Relaxed structures: P63/mmc TiSe(10-10) on I4/mcm Hf2Si(001)

2 cells of TiSe(10-10) on 1 of Hf2Si(001), with [1-210] along [100]; the film is strained by −3.2% and −4.3% in the plane and +3.4% along its normal. The learned potential PET-MAD placed the film on the substrate, for up to three pairs of terminations. DFT then relaxed up to 6 Å on each side of the interface, with the rest of the substrate held and the rest of the film rigid, and the same atoms of each slab alone.

The interface (20 Hf, 16 Se, 10 Si and 16 Ti atoms), relaxed in r2SCAN+rVV10:
62
Lattice="6.5379 0 0 0 6.5379 0 0 0 38.4" pbc="T T F"
Si 6.536 0.005 6.999
Si 3.271 3.27 6.998
Hf 2.174 1.095 8.138
Hf 5.445 2.179 8.144
Hf 1.094 4.365 8.135
Hf 4.362 5.445 8.136
Si 0.001 0 9.448
Si 3.267 3.271 9.448
Hf 4.286 1.019 10.72
Hf 1.018 2.25 10.723
Hf 5.519 4.287 10.721
Hf 2.249 5.52 10.724
Si 0 0 12.034
Si 3.269 3.269 12.034
Hf 2.246 1.023 13.323
Hf 5.515 2.246 13.323
Hf 1.023 4.292 13.323
Hf 4.292 5.515 13.323
Si 6.536 0.006 14.608
Si 3.268 3.263 14.608
Hf 4.302 1.042 15.913
Hf 1.033 2.228 15.913
Hf 5.51 4.287 15.889
Hf 2.241 5.52 15.889
Si 0.036 0.021 17.218
Si 3.305 3.248 17.218
Hf 1.005 4.218 18.278
Hf 4.274 5.589 18.278
Hf 2.171 1.189 18.621
Hf 5.441 2.079 18.621
Se 5.578 4.477 20.187
Se 2.309 5.33 20.187
Ti 0.277 0.064 20.986
Ti 3.545 3.204 20.984
Ti 4.164 0.021 21.262
Ti 0.895 3.247 21.262
Se 2.264 1.455 22.213
Se 5.533 1.815 22.212
Se 3.977 4.749 23.119
Se 0.708 5.055 23.12
Ti 5.411 0.034 24.105
Ti 2.142 3.234 24.108
Ti 5.84 3.292 24.255
Ti 2.572 6.514 24.252
Se 0.714 1.52 25.311
Se 3.983 1.747 25.311
Se 2.338 4.905 26.263
Se 5.607 4.905 26.263
Ti 0.703 3.315 27.354
Ti 3.971 3.315 27.354
Ti 0.703 6.489 27.357
Ti 3.972 6.489 27.357
Se 2.337 1.635 28.24
Se 5.606 1.635 28.24
Se 0.706 4.903 29.467
Se 3.975 4.903 29.467
Ti 2.339 0.196 30.203
Ti 5.608 0.196 30.203
Ti 2.341 3.069 30.204
Ti 5.61 3.069 30.204
Se 0.705 1.633 31.58
Se 3.974 1.633 31.58

The strained slab of P63/mmc TiSe(10-10) alone (16 Se and 16 Ti atoms), relaxed in r2SCAN+rVV10:
32
Lattice="6.5379 0 0 0 6.5379 0 0 0 25.6" pbc="T T F"
Se 2.376 4.904 7.01
Se 5.645 4.904 7.01
Ti 0.741 3.409 8.317
Ti 4.01 3.409 8.317
Ti 0.741 6.399 8.318
Ti 4.01 6.399 8.318
Se 2.376 1.635 9.096
Se 5.645 1.635 9.096
Se 0.742 4.903 10.261
Se 4.011 4.903 10.261
Ti 2.377 0.037 11.156
Ti 5.646 0.037 11.156
Ti 2.377 3.232 11.158
Ti 5.646 3.232 11.158
Se 0.742 1.634 12.297
Se 4.011 1.634 12.297
Se 2.378 4.905 13.262
Se 5.647 4.905 13.262
Ti 0.742 3.316 14.353
Ti 4.011 3.316 14.353
Ti 0.743 6.489 14.356
Ti 4.011 6.489 14.356
Se 2.376 1.635 15.239
Se 5.645 1.635 15.239
Se 0.746 4.903 16.466
Se 4.015 4.903 16.466
Ti 2.379 0.196 17.202
Ti 5.648 0.196 17.202
Ti 2.38 3.069 17.203
Ti 5.649 3.069 17.203
Se 0.745 1.633 18.579
Se 4.014 1.633 18.579

The interface (20 Hf, 16 Se, 10 Si and 16 Ti atoms), relaxed in r2SCAN+rVV10:
62
Lattice="6.5379 0 0 0 6.5379 0 0 0 38.4" pbc="T T F"
Si 3.275 3.272 6.74
Hf 2.204 1.096 7.951
Hf 5.445 2.21 7.958
Hf 1.098 4.335 7.951
Hf 4.327 5.446 7.957
Si 0.001 0 9.15
Si 3.268 3.27 9.211
Hf 4.293 1.018 10.451
Hf 1.019 2.244 10.455
Hf 5.521 4.294 10.454
Hf 2.244 5.521 10.457
Si 0.001 0 11.75
Si 3.271 3.269 11.783
Hf 2.246 1.023 13.057
Hf 5.515 2.246 13.057
Hf 1.023 4.292 13.057
Hf 4.292 5.515 13.057
Si 3.282 3.265 14.327
Si 0.005 6.53 14.348
Hf 4.305 1.014 15.641
Hf 1.026 2.264 15.617
Hf 2.257 5.492 15.638
Hf 5.522 4.284 15.661
Si 3.305 3.282 16.921
Si 0.011 6.519 16.882
Hf 2.231 1.099 18.035
Hf 5.531 2.141 18.25
Hf 4.302 5.494 18.205
Hf 1.066 4.285 18.253
Si 3.275 3.175 19.397
Se 5.81 0.015 20.193
Se 2.394 6.187 20.199
Ti 1.067 1.998 20.653
Ti 3.97 1.504 21.152
Ti 4.317 4.641 21.236
Ti 0.671 4.792 21.533
Se 5.774 2.921 22.371
Se 2.492 3.16 22.435
Se 0.859 0.029 23.313
Se 4.109 6.34 23.268
Ti 5.902 4.731 24.23
Ti 2.319 4.784 24.375
Ti 2.662 1.504 24.458
Ti 5.574 1.47 24.503
Se 0.846 3.072 25.507
Se 4.126 3.248 25.491
Se 2.495 6.384 26.449
Se 5.764 6.384 26.449
Ti 0.86 1.43 27.543
Ti 4.129 1.43 27.543
Ti 0.86 4.794 27.54
Ti 4.128 4.794 27.54
Se 2.494 3.114 28.426
Se 5.763 3.114 28.426
Se 0.863 6.382 29.653
Se 4.132 6.382 29.653
Ti 2.496 1.675 30.389
Ti 5.765 1.675 30.389
Ti 2.498 4.548 30.39
Ti 5.766 4.548 30.39
Se 0.862 3.112 31.766
Se 4.131 3.112 31.766

The interface (20 Hf, 16 Se, 10 Si and 16 Ti atoms), relaxed in r2SCAN+rVV10:
62
Lattice="6.5379 0 0 0 6.5379 0 0 0 38.4" pbc="T T F"
Hf 4.332 1.062 7.223
Hf 1.061 2.208 7.227
Hf 5.475 4.332 7.227
Hf 2.209 5.481 7.229
Si 6.537 0 8.446
Si 3.27 3.268 8.446
Hf 2.243 1.027 9.702
Hf 5.511 2.243 9.705
Hf 1.025 4.297 9.701
Hf 4.296 5.51 9.703
Si 0.002 0 11.012
Si 3.27 3.268 11.012
Hf 4.292 1.023 12.311
Hf 1.023 2.246 12.311
Hf 5.515 4.292 12.311
Hf 2.246 5.515 12.311
Si 3.276 3.261 13.592
Si 0.002 6.53 13.594
Hf 2.255 1.013 14.89
Hf 5.52 2.217 14.901
Hf 1.034 4.272 14.891
Hf 4.293 5.513 14.886
Si 3.295 3.247 16.166
Si 6.533 6.524 16.179
Hf 1.151 2.127 17.443
Hf 5.504 4.276 17.353
Hf 2.226 5.484 17.398
Hf 4.363 1.065 17.587
Si 3.22 3.34 18.741
Si 6.466 6.311 18.777
Se 6.058 2.6 19.37
Se 2.798 0.276 19.775
Ti 1.209 4.526 20.019
Ti 4.561 5.016 20.154
Ti 4.312 2.054 21.05
Ti 1.167 1.873 21.174
Se 2.756 3.769 21.964
Se 6.051 3.869 22.013
Se 4.428 0.182 22.817
Se 1.162 0.125 22.927
Ti 2.769 1.915 23.738
Ti 6.089 1.927 23.663
Ti 2.849 5.22 24.207
Ti 6.015 5.215 24.221
Se 4.431 3.448 25.07
Se 1.158 3.501 25.075
Se 2.798 0.355 26.058
Se 6.067 0.355 26.058
Ti 1.163 5.303 27.149
Ti 4.431 5.303 27.149
Ti 1.163 1.939 27.152
Ti 4.432 1.939 27.152
Se 2.797 3.623 28.035
Se 6.066 3.623 28.035
Se 1.166 0.353 29.262
Se 4.435 0.353 29.262
Ti 2.799 2.184 29.998
Ti 6.068 2.184 29.998
Ti 2.801 5.057 29.999
Ti 6.07 5.057 29.999
Se 1.165 3.621 31.375
Se 4.434 3.621 31.375
